Relaxed point defects in MgSe (F-43m)

Each is one defect in a periodic cell, named by the atoms that it adds and removes. Nearby atoms may have rearranged, and its site needn't be the most stable one. Unless it was free, the lattice is the bulk crystal's, which may come from another functional.

Ru in place of one Mg atom (Mg26RuSe27, charge -3, atomic moments summing to 0.9 μB), loosely relaxed in r2SCAN+rVV10:
54
Lattice="-8.8924 0 8.8924 0 8.8924 8.8924 -8.8924 8.8924 0" pbc="T T T"
Mg -2.425 2.492 0.321
Mg -0.313 2.5 2.445
Mg -11.796 8.891 2.908
Mg -2.973 5.946 2.978
Mg -5.856 8.814 3.01
Se -4.469 4.465 4.468
Se -7.421 7.392 4.474
Se -10.432 10.376 4.516
Mg -2.996 8.828 5.869
Mg -8.908 8.918 5.917
Mg -5.962 5.915 5.968
Mg -11.84 11.892 5.956
Se -7.428 4.434 7.427
Se -10.392 7.406 7.38
Se -4.468 7.398 7.423
Se -13.33 10.376 7.377
Se -7.408 10.391 7.405
Se -10.362 13.392 7.416
Mg -8.903 5.951 8.898
Mg -11.886 8.875 8.886
Mg -5.918 8.921 8.906
Mg -14.823 11.816 8.908
Mg -8.888 11.892 8.886
Mg -11.766 14.931 8.962
Ru -9.216 0.833 9.233
Se -13.339 7.354 10.347
Se -13.312 13.382 10.348
Se -10.29 16.459 10.297
Se -10.392 4.608 10.398
Se -7.387 7.411 10.385
Se -10.373 10.371 10.366
Se -4.506 10.373 10.426
Se -7.413 13.389 10.358
Se -16.016 10.332 10.477
Mg -5.95 11.889 11.834
Mg -8.955 14.927 11.766
Mg -8.892 8.878 11.882
Mg -11.871 11.873 11.86
Mg -14.861 14.738 11.924
Se -10.347 7.358 13.343
Se -13.332 10.377 13.339
Se -7.376 10.376 13.32
Se -16.4 13.225 13.266
Se -10.358 13.379 13.299
Se -13.338 16.292 13.334
Mg -8.906 11.828 14.804
Mg -14.805 11.943 14.804
Mg -17.631 14.829 14.838
Mg -11.93 14.734 14.854
Mg -14.88 17.705 14.876
Se -10.443 10.334 16.022
Se -13.261 13.218 16.398
Se -16.381 16.384 16.387
Mg -14.831 14.824 17.629

Ru in place of one Mg atom (Mg26RuSe27, charge -1, atomic moments summing to 2.5 μB), relaxed in r2SCAN+rVV10:
54
Lattice="-8.8924 0 8.8924 0 8.8924 8.8924 -8.8924 8.8924 0" pbc="T T T"
Mg -5.925 2.967 2.966
Se -4.44 4.448 4.452
Se -7.404 7.406 4.454
Se -10.375 10.377 4.454
Mg -5.929 5.922 5.938
Mg -8.888 8.89 5.924
Mg -11.849 11.856 5.937
Se -7.41 4.438 7.409
Se -10.371 7.408 7.414
Se -4.448 7.41 7.408
Se -13.332 10.377 7.41
Se -7.408 10.38 7.413
Se -10.373 13.343 7.411
Mg -8.891 5.909 8.894
Mg -11.861 8.89 8.897
Mg -5.917 8.893 8.895
Mg -14.837 11.831 8.913
Mg -8.888 11.872 8.897
Mg -11.838 14.84 8.911
Se -10.375 4.438 10.376
Se -13.333 7.406 10.38
Se -7.412 7.411 10.372
Se -16.288 10.38 10.39
Se -10.372 10.379 10.376
Se -4.446 10.381 10.379
Se -13.342 13.343 10.371
Se -7.403 13.345 10.381
Se -10.384 16.295 10.385
Mg -14.836 8.904 11.842
Mg -17.765 11.832 11.841
Mg -8.909 14.841 11.841
Mg -11.835 17.771 11.84
Mg -11.848 5.922 11.854
Mg -8.89 8.893 11.867
Mg -11.863 11.865 11.859
Mg -14.815 14.817 11.861
Se -10.377 7.41 13.335
Se -13.343 10.38 13.334
Se -7.405 10.382 13.337
Se -16.305 13.343 13.335
Se -10.377 13.345 13.336
Se -13.34 16.31 13.337
Mg -11.848 8.908 14.828
Mg -8.914 11.838 14.832
Mg -14.817 11.865 14.814
Mg -17.766 14.84 14.837
Mg -11.863 14.819 14.815
Mg -14.837 17.771 14.84
Se -10.4 10.39 16.276
Se -13.341 13.345 16.301
Se -16.293 16.295 16.292
Ru -8.902 8.909 17.775
Mg -11.843 11.838 17.763
Mg -14.837 14.842 17.767

Ru in place of one Mg atom (Mg26RuSe27, charge +1, atomic moments summing to 0.8 μB), loosely relaxed in r2SCAN+rVV10:
54
Lattice="-8.8924 0 8.8924 0 8.8924 8.8924 -8.8924 8.8924 0" pbc="T T T"
Mg -5.913 5.948 0.047
Mg -2.934 5.857 2.941
Mg -2.971 0.078 2.973
Mg -5.93 2.976 2.953
Mg -8.838 5.947 2.971
Mg -5.843 8.796 3.043
Mg -8.885 11.838 2.996
Se -4.438 4.429 4.446
Se -7.396 7.392 4.492
Se -10.354 10.371 4.472
Mg -3.038 8.806 5.847
Mg -5.911 0.078 5.911
Mg -11.848 5.947 5.928
Mg -0.043 5.951 5.916
Mg -11.839 11.866 5.937
Mg -5.938 11.865 5.938
Mg -5.944 5.858 5.951
Mg -8.881 8.883 5.96
Se -7.431 4.375 7.43
Se -10.359 7.394 7.419
Se -4.487 7.398 7.398
Se -13.305 10.371 7.422
Se -7.411 10.389 7.412
Se -10.36 13.356 7.415
Mg -2.966 5.951 8.838
Ru -8.885 0.111 8.888
Mg -8.888 5.902 8.89
Mg -11.819 8.883 8.897
Mg -5.956 8.886 8.884
Mg -14.784 11.837 8.889
Mg -2.993 11.841 8.885
Mg -8.886 11.862 8.892
Se -10.346 4.374 10.349
Se -10.266 16.43 10.274
Se -13.286 7.392 10.382
Se -7.418 7.397 10.36
Se -16.267 10.23 10.404
Se -10.366 10.389 10.367
Se -4.468 10.374 10.356
Se -13.322 13.367 10.371
Se -7.411 13.356 10.365
Mg -5.928 5.948 11.847
Mg -8.895 8.886 11.822
Mg -11.842 11.865 11.839
Se -10.38 7.397 13.29
Se -13.337 10.411 13.334
Se -7.42 10.374 13.306
Se -16.295 13.368 13.348
Se -10.376 13.367 13.319
Se -13.334 16.326 13.334
Mg -8.892 11.841 14.781
Se -10.4 10.241 16.266
Se -13.348 13.367 16.295
Se -16.394 16.429 16.4

Ru in place of one Mg atom (Mg26RuSe27, charge +3, atomic moments summing to 0.8 μB), loosely relaxed in r2SCAN+rVV10:
54
Lattice="-8.8924 0 8.8924 0 8.8924 8.8924 -8.8924 8.8924 0" pbc="T T T"
Mg -3.039 3.04 0.106
Mg -5.861 5.837 0.102
Mg -3.04 0.099 3.044
Mg -0.117 3.032 3.033
Mg -8.805 5.852 3.037
Mg -2.987 5.922 2.962
Mg -5.871 8.787 3.041
Se -4.455 4.439 4.438
Se -7.434 7.414 4.461
Se -10.366 10.358 4.467
Mg -5.871 0.099 5.834
Mg -8.796 3.034 5.841
Mg -0.11 5.849 5.837
Mg -3.041 8.784 5.833
Mg -2.977 2.964 5.915
Mg -11.844 5.936 5.947
Mg -5.928 5.923 5.91
Mg -5.953 11.824 5.941
Mg -8.897 8.882 5.97
Se -7.438 4.47 7.405
Se -10.384 7.406 7.404
Se -4.465 7.423 7.412
Se -13.337 10.35 7.416
Se -7.418 10.368 7.406
Se -10.364 13.312 7.409
Mg -5.874 3.04 8.769
Mg -3.049 5.837 8.772
Mg -8.901 5.97 8.886
Mg -11.821 8.882 8.889
Mg -5.978 8.884 8.884
Mg -8.899 11.805 8.887
Ru -8.899 17.748 8.886
Se -16.419 10.237 10.212
Se -10.31 16.41 10.231
Se -10.367 4.469 10.361
Se -13.34 7.424 10.355
Se -7.416 7.406 10.366
Se -10.383 10.368 10.365
Se -4.464 10.352 10.355
Se -13.351 13.326 10.38
Se -7.438 13.316 10.361
Mg -5.957 5.935 11.825
Mg -8.903 8.883 11.802
Mg -11.849 11.825 11.828
Mg -5.934 11.859 11.853
Se -10.371 7.414 13.304
Se -13.348 10.389 13.33
Se -7.436 10.361 13.303
Se -16.29 13.327 13.329
Se -10.407 13.329 13.331
Se -13.347 16.272 13.332
Se -13.345 13.326 16.279
Se -16.389 16.408 16.428
Se -10.274 10.23 16.453

Bi in place of one Mg atom (BiMg26Se27, charge -1), relaxed in r2SCAN+rVV10:
54
Lattice="-8.8924 0 8.8924 0 8.8924 8.8924 -8.8924 8.8924 0" pbc="T T T"
Mg -2.938 3.011 0.079
Mg -5.944 3.035 2.951
Mg -8.889 5.941 3.041
Mg -3.004 0.096 3.069
Se -4.449 4.485 4.444
Se -7.4 7.463 4.441
Se -10.349 10.435 4.467
Mg -5.826 0.094 5.892
Mg -2.963 2.987 5.927
Mg -5.95 5.967 5.916
Mg -8.881 8.926 5.937
Mg -8.816 3.009 5.957
Mg -11.821 5.93 5.963
Mg -0.073 5.962 5.951
Mg -2.883 8.799 6.009
Se -7.369 4.489 7.433
Se -10.346 7.438 7.436
Se -4.518 7.422 7.42
Se -13.312 10.433 7.434
Se -7.388 10.399 7.433
Se -10.37 13.285 7.415
Bi -0.464 8.232 8.439
Mg -2.94 5.966 8.815
Mg -14.743 5.94 8.897
Mg -8.864 5.946 8.919
Mg -11.844 8.924 8.903
Mg -5.927 8.908 8.92
Mg -8.882 11.864 8.904
Mg -14.814 11.883 8.982
Se -10.349 4.488 10.416
Se -7.372 7.418 10.413
Se -13.339 7.46 10.385
Se -10.352 10.397 10.398
Se -4.457 10.417 10.405
Se -16.264 10.468 10.406
Se -13.299 13.353 10.388
Se -7.426 13.415 10.36
Se -10.707 16.082 10.717
Mg -11.865 5.965 11.837
Mg -14.833 9.012 11.841
Mg -8.865 8.908 11.859
Mg -17.69 11.881 11.857
Mg -11.858 11.865 11.9
Mg -14.774 14.804 11.901
Se -10.363 7.421 13.269
Se -7.382 10.416 13.332
Se -13.284 10.342 13.392
Se -10.339 13.323 13.393
Se -16.287 13.351 13.376
Se -13.295 16.313 13.385
Mg -14.776 11.863 14.82
Se -15.965 16.084 15.978
Se -10.485 10.569 16.196
Se -13.284 13.324 16.336

Bi in place of one Mg atom (BiMg26Se27, charge -3), loosely relaxed in r2SCAN+rVV10:
54
Lattice="-8.8924 0 8.8924 0 8.8924 8.8924 -8.8924 8.8924 0" pbc="T T T"
Mg -2.556 0.254 2.555
Mg -6.042 8.925 2.901
Mg -5.967 3.026 2.978
Se -4.487 4.502 4.478
Se -7.488 7.414 4.464
Se -10.372 10.482 4.462
Mg -5.435 0.306 5.433
Mg -9 8.879 5.932
Mg -9.008 3.016 6.025
Mg -2.986 3.026 5.957
Mg -5.974 5.987 5.971
Mg -2.893 8.921 6.046
Mg -5.98 11.763 5.989
Mg -8.848 14.806 6.149
Se -10.506 7.432 7.441
Se -13.367 10.488 7.436
Se -7.459 4.538 7.463
Se -4.464 7.411 7.485
Se -7.495 10.287 7.498
Se -10.485 13.258 7.519
Mg -6.159 14.822 8.833
Mg -11.847 3.019 8.865
Mg -11.978 8.914 8.94
Mg -6.015 3.018 9.011
Mg -8.953 6.006 8.957
Mg -5.931 8.874 9
Mg -8.979 11.809 8.976
Mg -11.877 14.822 9.038
Se -10.18 16.319 10.173
Se -10.418 4.506 10.42
Se -13.419 7.379 10.381
Se -16.365 10.449 10.417
Se -4.466 10.481 10.372
Se -7.438 7.431 10.512
Se -10.485 10.364 10.487
Se -7.522 13.266 10.473
Se -13.461 13.424 10.534
Mg -8.857 3.013 11.843
Mg -11.889 6.009 11.879
Mg -9.039 14.824 11.874
Mg -8.939 8.913 11.982
Mg -11.966 11.902 11.971
Mg -14.86 15.011 12.291
Se -12.807 16.5 12.811
Se -10.389 7.374 13.409
Se -13.387 10.281 13.392
Se -7.439 10.49 13.37
Se -16.386 13.229 13.433
Se -10.524 13.424 13.464
Mg -12.284 15.011 14.862
Se -15.004 15.897 14.995
Se -10.42 10.451 16.376
Se -13.432 13.236 16.391
Bi -16.961 16.66 16.956

Bi in place of one Mg atom (BiMg26Se27, charge -2, atomic moments summing to 0.7 μB), loosely relaxed in r2SCAN+rVV10:
54
Lattice="-8.8924 0 8.8924 0 8.8924 8.8924 -8.8924 8.8924 0" pbc="T T T"
Mg -6.024 6.004 0.045
Mg -8.844 6.006 2.864
Mg -3.042 0.207 3.044
Mg -5.928 3.003 2.966
Se -4.446 4.486 4.446
Se -7.387 7.453 4.424
Se -10.342 10.462 4.459
Mg -5.848 0.207 5.853
Mg -2.973 2.985 5.919
Mg -5.921 5.994 5.925
Mg -8.888 8.906 5.897
Mg -8.936 3.017 5.997
Mg -8.937 14.859 6.027
Se -7.388 4.528 7.414
Se -4.417 7.437 7.404
Se -10.375 7.456 7.409
Se -7.374 10.351 7.395
Se -13.324 10.462 7.443
Se -10.369 13.215 7.418
Mg -11.788 3.018 8.85
Mg -11.761 14.859 8.849
Mg -8.879 5.979 8.906
Mg -11.886 8.905 8.897
Mg -5.88 8.897 8.907
Mg -8.885 11.769 8.899
Bi -8.908 16.469 8.878
Mg -5.981 3 8.959
Se -16.33 10.432 10.344
Se -10.37 4.528 10.398
Se -7.379 7.446 10.406
Se -13.36 7.453 10.397
Se -10.388 10.351 10.411
Se -4.456 10.474 10.351
Se -7.417 13.25 10.365
Se -13.34 13.349 10.362
Se -10.898 16.057 10.884
Mg -8.824 2.999 11.803
Mg -14.864 9.019 11.812
Mg -11.859 5.993 11.864
Mg -8.878 8.897 11.906
Mg -11.849 11.913 11.886
Mg -14.777 14.833 11.903
Se -7.434 10.474 13.331
Se -16.317 13.348 13.34
Se -13.329 16.395 13.348
Se -10.381 7.437 13.368
Se -13.307 10.402 13.37
Se -10.332 13.375 13.358
Mg -14.79 11.913 14.829
Mg -11.872 14.851 14.802
Mg -11.755 8.987 14.923
Se -15.793 16.057 15.78
Se -13.315 13.375 16.343
Se -10.312 10.453 16.367

Bi in place of one Mg atom (BiMg26Se27, atomic moments summing to 0.6 μB), loosely relaxed in r2SCAN+rVV10:
54
Lattice="-8.8924 0 8.8924 0 8.8924 8.8924 -8.8924 8.8924 0" pbc="T T T"
Bi -8.486 8.336 0.406
Mg -0.083 3.014 2.961
Mg -5.898 8.871 2.995
Se -4.472 4.495 4.422
Se -7.457 7.434 4.435
Se -10.421 10.406 4.438
Mg -5.88 0.077 5.803
Mg -2.979 3.032 5.913
Mg -5.962 5.965 5.908
Mg -8.931 8.914 5.916
Se -7.442 4.476 7.373
Se -10.409 7.42 7.378
Se -4.481 7.432 7.397
Se -13.345 10.407 7.365
Se -7.445 10.392 7.392
Se -10.385 13.403 7.401
Mg -5.931 3.016 8.808
Mg -8.919 5.947 8.867
Mg -3.075 5.895 8.87
Mg -11.869 8.914 8.856
Mg -5.957 8.914 8.881
Mg -8.917 11.879 8.869
Se -10.412 4.475 10.344
Se -13.35 7.433 10.33
Se -10.393 10.393 10.342
Se -7.45 13.385 10.336
Se -7.433 7.42 10.353
Se -4.495 10.422 10.357
Se -13.381 13.299 10.369
Se -16.163 10.558 10.512
Se -10.691 16.094 10.642
Mg -5.966 5.911 11.822
Mg -11.876 5.965 11.826
Mg -8.905 8.914 11.83
Mg -5.964 11.919 11.823
Mg -3.091 8.967 11.903
Mg -11.882 11.836 11.858
Mg -8.927 14.758 11.927
Se -10.387 7.432 13.307
Se -7.43 10.422 13.293
Se -16.31 13.297 13.299
Se -13.372 16.268 13.306
Se -13.313 10.342 13.365
Se -10.401 13.268 13.378
Mg -8.915 5.895 14.713
Mg -14.82 11.835 14.798
Mg -11.88 14.8 14.798
Mg -11.812 8.909 14.868
Mg -8.933 11.803 14.863
Se -16.031 16.094 15.988
Se -13.299 13.268 16.277
Se -10.32 10.314 16.361
Mg -11.816 11.803 17.747
Mg -14.749 14.757 17.753

Bi in place of one Mg atom (BiMg63Se64, charge +1), loosely relaxed in r2SCAN+rVV10:
128
Lattice="-11.8565 0 11.8565 0 11.8565 11.8565 -11.8565 11.8565 0" pbc="T T T"
Mg -3.024 3.013 0.049
Mg -8.805 8.81 0.01
Mg -5.946 2.975 2.982
Mg -0.048 3.014 3.026
Mg -8.889 5.934 2.966
Mg -2.974 5.937 2.974
Mg -8.834 11.806 3.022
Mg -3.058 0.029 3.061
Mg -11.844 8.809 3.051
Se -7.411 7.422 4.444
Se -4.448 4.45 4.454
Se -10.387 10.372 4.45
Se -13.349 13.335 4.461
Mg -8.873 2.975 5.909
Mg -11.844 5.902 5.94
Mg -5.924 5.946 5.931
Mg -8.891 8.886 5.94
Mg -5.927 11.836 5.928
Mg -8.896 14.799 5.937
Mg -11.867 17.76 5.919
Mg -2.978 2.974 5.951
Mg -11.865 11.852 5.953
Se -7.402 4.45 7.407
Se -10.377 7.404 7.409
Se -4.438 7.423 7.418
Se -13.342 10.359 7.41
Se -7.415 10.373 7.416
Se -16.302 13.324 7.41
Se -10.381 13.332 7.418
Se -13.341 16.302 7.422
Mg -8.796 0.03 8.799
Mg -11.806 3.013 8.831
Mg -0.012 8.811 8.807
Mg -3.022 11.804 8.834
Mg -5.904 2.974 8.878
Mg -14.814 5.918 8.898
Mg -8.88 5.937 8.881
Mg -2.961 5.934 8.895
Mg -11.855 8.887 8.897
Mg -5.939 8.887 8.893
Mg -14.817 11.844 8.895
Mg -8.898 11.851 8.901
Mg -11.86 14.814 8.903
Mg -5.938 14.799 8.895
Mg -8.887 17.745 8.887
Se -10.372 4.45 10.373
Se -13.339 7.402 10.373
Se -7.409 7.404 10.378
Se -16.302 10.36 10.37
Se -10.375 10.366 10.376
Se -4.45 10.372 10.39
Se -19.25 13.336 10.363
Se -13.339 13.328 10.374
Se -7.415 13.332 10.383
Se -16.291 16.302 10.372
Se -10.378 16.299 10.383
Se -13.33 19.285 10.384
Mg -8.829 3.014 11.808
Mg -3.05 8.81 11.846
Mg -17.759 11.852 11.848
Mg -17.794 17.76 11.846
Mg -11.856 5.941 11.856
Mg -14.816 8.886 11.857
Mg -8.895 8.887 11.857
Mg -11.855 11.849 11.857
Mg -5.95 11.853 11.869
Mg -14.81 14.814 11.853
Mg -8.898 14.814 11.864
Mg -11.854 17.777 11.859
Mg -5.916 17.759 11.867
Bi -11.853 23.642 11.86
Se -13.339 4.449 13.34
Se -16.303 7.404 13.335
Se -10.374 7.403 13.339
Se -19.262 10.372 13.325
Se -13.336 10.366 13.337
Se -7.41 10.361 13.343
Se -16.294 13.332 13.332
Se -10.372 13.328 13.341
Se -19.259 16.292 13.348
Se -13.33 16.299 13.334
Se -7.417 16.302 13.344
Se -10.378 19.285 13.333
Se -4.458 13.335 13.352
Se -22.127 13.444 13.442
Se -16.333 19.215 13.358
Se -13.506 22.085 13.507
Mg -8.898 5.918 14.814
Mg -17.772 8.886 14.82
Mg -11.856 8.887 14.817
Mg -8.893 11.846 14.819
Mg -14.811 11.851 14.814
Mg -17.775 14.799 14.817
Mg -11.848 14.815 14.815
Mg -14.826 17.745 14.827
Mg -17.805 20.722 14.825
Se -13.335 7.404 16.303
Se -16.297 10.373 16.298
Se -10.369 10.361 16.303
Se -19.256 13.33 16.313
Se -13.329 13.332 16.297
Se -7.407 13.325 16.304
Se -22.222 16.293 16.311
Se -16.306 16.273 16.306
Se -10.367 16.303 16.295
Se -19.27 19.233 16.301
Se -13.356 19.214 16.334
Se -16.333 22.188 16.335
Mg -14.819 8.887 17.772
Mg -11.844 11.853 17.762
Mg -14.817 14.799 17.775
Mg -17.785 17.757 17.784
Mg -20.746 20.722 17.766
Mg -14.823 20.721 17.805
Mg -17.784 23.703 17.785
Se -22.212 19.216 19.237
Se -19.235 22.188 19.236
Se -13.324 10.372 19.262
Se -16.312 13.33 19.257
Se -10.359 13.336 19.253
Se -19.264 16.274 19.263
Se -13.347 16.29 19.26
Se -16.301 19.232 19.268
Mg -17.764 20.722 20.745
Se -13.437 13.437 22.131
Se -22.063 22.087 22.063
Se -16.308 16.29 22.221
Se -19.235 19.215 22.212

Bi in place of one Mg atom (BiMg63Se64, charge +2, atomic moments summing to 0.6 μB), relaxed in r2SCAN+rVV10:
128
Lattice="-11.8565 0 11.8565 0 11.8565 11.8565 -11.8565 11.8565 0" pbc="T T T"
Mg -5.934 5.937 0.004
Mg -3.063 3.067 0.064
Mg -8.806 8.808 0.072
Mg -3.042 0.073 3.043
Mg -5.946 2.974 2.976
Mg -8.876 5.905 2.978
Mg -2.977 5.948 2.976
Mg -11.774 8.814 3.042
Mg -5.907 8.876 2.978
Mg -0.067 3.062 3.058
Mg -8.798 11.784 3.056
Se -4.443 4.442 4.444
Se -7.411 7.41 4.446
Se -10.372 10.38 4.464
Se -13.33 13.338 4.459
Mg -5.923 0.003 5.923
Mg -8.879 2.973 5.908
Mg -2.975 2.975 5.949
Mg -11.848 5.94 5.916
Mg -5.928 5.923 5.931
Mg -0.005 5.934 5.931
Mg -14.814 8.903 5.945
Mg -2.978 8.877 5.907
Mg -5.931 11.848 5.924
Mg -8.876 8.877 5.95
Mg -11.854 11.859 5.966
Mg -8.895 14.825 5.954
Se -7.414 4.441 7.415
Se -10.382 7.412 7.412
Se -4.444 7.411 7.413
Se -13.337 10.377 7.417
Se -7.409 10.384 7.412
Se -16.301 13.329 7.411
Se -10.371 13.342 7.417
Se -13.328 16.303 7.41
Mg -8.804 0.068 8.803
Mg -11.789 3.067 8.788
Mg -0.073 8.807 8.804
Mg -3.063 11.787 8.791
Mg -5.909 2.973 8.881
Mg -8.879 5.948 8.881
Mg -2.977 5.906 8.88
Mg -14.821 5.963 8.888
Mg -17.76 8.899 8.889
Mg -11.852 8.902 8.899
Mg -5.947 8.878 8.88
Mg -14.813 11.861 8.899
Mg -8.898 11.855 8.899
Mg -11.858 14.815 8.899
Mg -5.959 14.826 8.89
Mg -8.895 17.765 8.892
Se -10.38 4.459 10.378
Se -13.339 7.42 10.373
Se -7.411 7.413 10.384
Se -16.296 10.376 10.373
Se -10.375 10.379 10.375
Se -4.46 10.382 10.374
Se -19.255 13.334 10.38
Se -13.336 13.339 10.375
Se -7.416 13.343 10.371
Se -16.302 16.302 10.383
Se -10.371 16.298 10.372
Se -13.333 19.251 10.376
Bi -11.851 0.037 11.839
Mg -8.795 3.062 11.788
Mg -3.041 8.815 11.78
Mg -5.919 5.938 11.851
Mg -11.857 5.968 11.856
Mg -14.814 8.902 11.859
Mg -8.899 8.902 11.853
Mg -17.748 11.856 11.856
Mg -11.856 11.858 11.855
Mg -5.964 11.859 11.854
Mg -14.813 14.814 11.852
Mg -8.898 14.815 11.858
Mg -11.854 17.747 11.855
Se -13.335 4.46 13.332
Se -16.301 7.412 13.328
Se -10.374 7.42 13.337
Se -19.251 10.377 13.336
Se -13.337 10.378 13.335
Se -7.417 10.378 13.337
Se -16.296 13.34 13.338
Se -10.375 13.339 13.335
Se -4.456 13.338 13.33
Se -13.338 16.297 13.337
Se -7.408 16.302 13.328
Se -10.373 19.249 13.334
Se -22.12 13.447 13.448
Se -19.251 16.323 13.361
Se -16.3 19.273 13.355
Se -13.412 22.153 13.415
Mg -8.891 5.961 14.818
Mg -11.86 8.901 14.812
Mg -5.946 8.902 14.815
Mg -14.814 11.854 14.812
Mg -8.899 11.861 14.812
Mg -17.755 14.826 14.815
Mg -11.852 14.814 14.812
Mg -14.813 17.769 14.812
Se -13.33 7.412 16.3
Se -16.302 10.383 16.3
Se -10.375 10.376 16.294
Se -13.34 13.341 16.294
Se -7.41 13.329 16.3
Se -19.256 13.371 16.31
Se -22.204 16.321 16.313
Se -16.302 16.316 16.298
Se -10.382 16.301 16.301
Se -19.261 19.275 16.3
Se -13.355 19.274 16.297
Se -16.302 22.217 16.301
Mg -11.858 11.857 17.746
Mg -8.892 8.899 17.758
Mg -14.819 14.826 17.75
Mg -17.783 17.793 17.779
Se -16.317 13.372 19.249
Se -13.365 16.326 19.244
Se -13.338 10.379 19.25
Se -10.381 13.335 19.254
Se -19.264 16.316 19.26
Se -22.208 19.267 19.259
Se -16.303 19.275 19.256
Se -19.257 22.214 19.255
Se -13.459 13.459 22.106
Se -22.141 22.14 22.139
Se -16.319 16.325 22.199
Se -19.263 19.268 22.204
